Relaxed structures from a DFT study of these cases:
- Pd (Fm-3m)
- pseudomorphic Pd on Ag(111)

They can include metastable forms and reference structures, such as a clean host or a free molecule. Learned potentials proposed many of the starting structures, and made any amorphous part.

Whole layers (Ag8Pd), relaxed in r2SCAN+rVV10 with the first 2 atoms held:
9
Lattice="2.8829 0 0 1.4414 2.4966 0 0 0 38.5" pbc="T T F"
Ag 1.441 0.832 2
Ag 2.883 1.664 4.354
Ag 0 0 6.704
Ag 1.442 0.833 9.059
Ag 2.884 1.665 11.415
Ag 0.002 0.001 13.776
Ag 1.444 0.834 16.133
Ag 2.886 1.666 18.484
Pd 0.003 0.002 20.71

Whole layers (Ag8Pd), relaxed in r2SCAN+rVV10 with the first 2 atoms held:
9
Lattice="2.8829 0 0 1.4414 2.4966 0 0 0 38.5" pbc="T T F"
Ag 1.441 0.832 2
Ag 2.883 1.664 4.354
Ag 1.441 2.496 6.704
Ag 1.441 0.831 9.06
Ag 2.882 1.663 11.416
Ag 1.441 2.495 13.777
Ag 1.441 0.83 16.133
Ag 2.882 1.663 18.489
Pd 1.441 0.83 20.72

Whole layers (Ag8Pd), relaxed in PBEsol with the first 2 atoms held:
9
Lattice="2.8668 0 0 1.4334 2.4827 0 0 0 38.2848" pbc="T T F"
Ag 1.433 0.828 1.989
Ag 2.867 1.655 4.33
Ag 0 0 6.665
Ag 1.433 0.827 9.008
Ag 2.866 1.655 11.351
Ag 0 0 13.697
Ag 1.433 0.827 16.037
Ag 2.866 1.655 18.372
Pd 4.3 2.482 20.588

Whole layers (Ag8Pd), relaxed in rev-vdW-DF2 with the first 2 atoms held:
9
Lattice="2.9051 0 0 1.4526 2.5159 0 0 0 38.7976" pbc="T T F"
Ag 1.453 0.839 2.015
Ag 2.905 1.677 4.388
Ag 0 0 6.755
Ag 1.453 0.839 9.129
Ag 2.906 1.678 11.503
Ag 0.001 0.001 13.882
Ag 1.454 0.839 16.256
Ag 2.907 1.678 18.624
Pd 0.002 0.001 20.864

Whole layers (Ag8Pd), relaxed in RPBE with the first 2 atoms held:
9
Lattice="2.9775 0 0 1.4888 2.5786 0 0 0 39.7643" pbc="T T F"
Ag 1.489 0.86 2.066
Ag 2.978 1.719 4.497
Ag 0 0 6.921
Ag 1.489 0.859 9.352
Ag 2.977 1.719 11.784
Ag 1.488 2.578 14.225
Ag 1.488 0.859 16.659
Ag 2.977 1.719 19.088
Pd 0 0 21.355

Whole layers (Ag8Pd2, net moment 0.6 μB), relaxed in r2SCAN+rVV10 with the first 2 atoms held:
10
Lattice="2.8829 0 0 1.4414 2.4966 0 0 0 38.5" pbc="T T F"
Ag 1.441 0.832 2
Ag 2.883 1.664 4.354
Ag 0.001 0 6.706
Ag 1.443 0.832 9.063
Ag 2.885 1.664 11.42
Ag 0.003 0 13.783
Ag 1.445 0.832 16.141
Ag 2.887 1.664 18.487
Pd 0.005 0 20.728
Pd 1.446 0.832 22.902

Whole layers (Ag8Pd2, net moment 0.5 μB), relaxed in r2SCAN+rVV10 with the first 2 atoms held:
10
Lattice="2.8829 0 0 1.4414 2.4966 0 0 0 38.5" pbc="T T F"
Ag 1.441 0.832 2
Ag 2.883 1.664 4.354
Ag 2.882 0 6.705
Ag 1.44 0.832 9.063
Ag 2.881 1.664 11.42
Ag 2.88 0 13.783
Ag 1.438 0.832 16.14
Ag 2.879 1.664 18.485
Pd 2.879 0 20.729
Pd 2.879 1.664 22.903

Whole layers (Ag8Pd2), relaxed in PBEsol with the first 2 atoms held:
10
Lattice="2.8668 0 0 1.4334 2.4827 0 0 0 38.2848" pbc="T T F"
Ag 1.433 0.828 1.989
Ag 2.867 1.655 4.33
Ag 2.864 0 6.667
Ag 1.428 0.827 9.013
Ag 2.859 1.655 11.358
Ag 4.291 2.482 13.707
Ag 1.422 0.827 16.051
Ag 2.854 1.654 18.384
Pd 4.287 2.482 20.619
Pd 1.42 0.827 22.78

Whole layers (Ag8Pd2, net moment 0.2 μB), relaxed in rev-vdW-DF2 with the first 2 atoms held:
10
Lattice="2.9051 0 0 1.4526 2.5159 0 0 0 38.7976" pbc="T T F"
Ag 1.453 0.839 2.015
Ag 2.905 1.677 4.388
Ag 2.904 0 6.755
Ag 1.45 0.839 9.129
Ag 2.901 1.677 11.504
Ag 2.9 0 13.884
Ag 1.447 0.839 16.258
Ag 2.898 1.678 18.621
Pd 2.897 0 20.875
Pd 1.445 0.839 23.057

Whole layers (Ag8Pd2, net moment 0.4 μB), relaxed in RPBE with the first 2 atoms held:
10
Lattice="2.9775 0 0 1.4888 2.5786 0 0 0 39.7643" pbc="T T F"
Ag 1.489 0.86 2.066
Ag 2.978 1.719 4.497
Ag 0 0 6.922
Ag 1.488 0.859 9.354
Ag 2.977 1.719 11.787
Ag 2.977 0 14.229
Ag 1.488 0.859 16.666
Ag 2.977 1.719 19.091
Pd 2.977 0 21.38
Pd 1.488 0.859 23.578

Whole layers (Ag8Pd3, net moment 1.1 μB), relaxed in r2SCAN+rVV10 with the first 2 atoms held:
11
Lattice="2.8829 0 0 1.4414 2.4966 0 0 0 38.5" pbc="T T F"
Ag 1.441 0.832 2
Ag 2.883 1.664 4.354
Ag 2.882 0.001 6.704
Ag 1.44 0.834 9.061
Ag 2.881 1.667 11.415
Ag 2.881 0.004 13.776
Ag 1.439 0.836 16.131
Ag 2.88 1.669 18.478
Pd 2.88 0.005 20.726
Pd 1.438 0.837 22.875
Pd 2.879 1.67 25.022

Whole layers (Ag8Pd3, net moment 0.9 μB), relaxed in r2SCAN+rVV10 with the first 2 atoms held:
11
Lattice="2.8829 0 0 1.4414 2.4966 0 0 0 38.5" pbc="T T F"
Ag 1.441 0.832 2
Ag 2.883 1.664 4.354
Ag 2.882 0 6.704
Ag 1.441 0.832 9.062
Ag 2.882 1.665 11.416
Ag 2.882 0 13.777
Ag 1.441 0.832 16.133
Ag 2.882 1.665 18.479
Pd 2.882 0 20.721
Pd 1.441 0.833 22.885
Pd 2.882 0.001 25.038

Whole layers (Ag8Pd3, net moment 0.8 μB), relaxed in PBEsol with the first 2 atoms held:
11
Lattice="2.8668 0 0 1.4334 2.4827 0 0 0 38.2848" pbc="T T F"
Ag 1.433 0.828 1.989
Ag 2.867 1.655 4.33
Ag 2.866 0 6.665
Ag 1.433 0.828 9.008
Ag 2.866 1.656 11.349
Ag 2.866 0.001 13.696
Ag 1.432 0.829 16.037
Ag 2.866 1.657 18.371
Pd 2.866 0.002 20.613
Pd 1.432 0.829 22.758
Pd 2.865 1.657 24.905

Whole layers (Ag8Pd3, net moment 0.8 μB), relaxed in rev-vdW-DF2 with the first 2 atoms held:
11
Lattice="2.9051 0 0 1.4526 2.5159 0 0 0 38.7976" pbc="T T F"
Ag 1.453 0.839 2.015
Ag 2.905 1.677 4.388
Ag 2.905 0 6.754
Ag 1.452 0.84 9.129
Ag 2.904 1.679 11.501
Ag 2.904 0.002 13.88
Ag 1.451 0.841 16.253
Ag 2.903 1.68 18.617
Pd 2.903 0.003 20.88
Pd 1.451 0.841 23.043
Pd 2.903 1.68 25.208

Whole layers (Ag8Pd3, net moment 0.9 μB), relaxed in RPBE with the first 2 atoms held:
11
Lattice="2.9775 0 0 1.4888 2.5786 0 0 0 39.7643" pbc="T T F"
Ag 1.489 0.86 2.066
Ag 2.978 1.719 4.497
Ag 1.49 2.577 6.922
Ag 1.49 0.857 9.356
Ag 2.98 1.715 11.787
Ag 1.492 2.574 14.228
Ag 1.493 0.853 16.664
Ag 2.982 1.712 19.091
Pd 1.494 2.57 21.392
Pd 1.495 0.851 23.573
Pd 2.983 1.71 25.751

Whole layers (Ag8Pd), relaxed in r2SCAN+rVV10 with the first 2 atoms held:
9
Lattice="2.8829 0 0 1.4414 2.4966 0 0 0 38.5" pbc="T T F"
Ag 1.441 0.832 2
Ag 2.883 1.664 4.354
Ag 0 0 6.707
Ag 1.441 0.832 9.067
Ag 2.882 1.664 11.43
Ag 4.324 2.496 13.789
Ag 1.441 0.832 16.132
Pd 2.882 1.664 18.387
Ag 4.324 2.496 20.631

Whole layers (Ag8Pd), relaxed in r2SCAN+rVV10 with the first 2 atoms held:
9
Lattice="2.8829 0 0 1.4414 2.4966 0 0 0 38.5" pbc="T T F"
Ag 1.441 0.832 2
Ag 2.883 1.664 4.354
Ag 2.883 0.002 6.707
Ag 1.442 0.836 9.067
Ag 2.884 1.67 11.431
Ag 2.885 0.008 13.791
Ag 1.444 0.842 16.135
Pd 2.885 1.675 18.395
Ag 1.444 0.842 20.647

Whole layers (Ag8Pd), relaxed in PBEsol with the first 2 atoms held:
9
Lattice="2.8668 0 0 1.4334 2.4827 0 0 0 38.2848" pbc="T T F"
Ag 1.433 0.828 1.989
Ag 2.867 1.655 4.33
Ag 0 0.001 6.667
Ag 1.434 0.829 9.013
Ag 2.868 1.658 11.361
Ag 2.868 0.003 13.706
Ag 1.435 0.831 16.035
Pd 2.868 1.659 18.284
Ag 2.868 0.004 20.518

Whole layers (Ag8Pd), relaxed in rev-vdW-DF2 with the first 2 atoms held:
9
Lattice="2.9051 0 0 1.4526 2.5159 0 0 0 38.7976" pbc="T T F"
Ag 1.453 0.839 2.015
Ag 2.905 1.677 4.388
Ag 0 0 6.759
Ag 1.452 0.838 9.137
Ag 2.905 1.677 11.518
Ag 4.357 2.516 13.896
Ag 1.452 0.838 16.257
Pd 2.905 1.677 18.529
Ag 4.357 2.515 20.791

Whole layers (Ag8Pd), relaxed in RPBE with the first 2 atoms held:
9
Lattice="2.9775 0 0 1.4888 2.5786 0 0 0 39.7643" pbc="T T F"
Ag 1.489 0.86 2.066
Ag 2.978 1.719 4.497
Ag 0 0 6.924
Ag 1.489 0.859 9.359
Ag 2.977 1.719 11.8
Ag 0 0 14.24
Ag 1.488 0.859 16.663
Pd 2.977 1.719 18.969
Ag 0 0 21.26
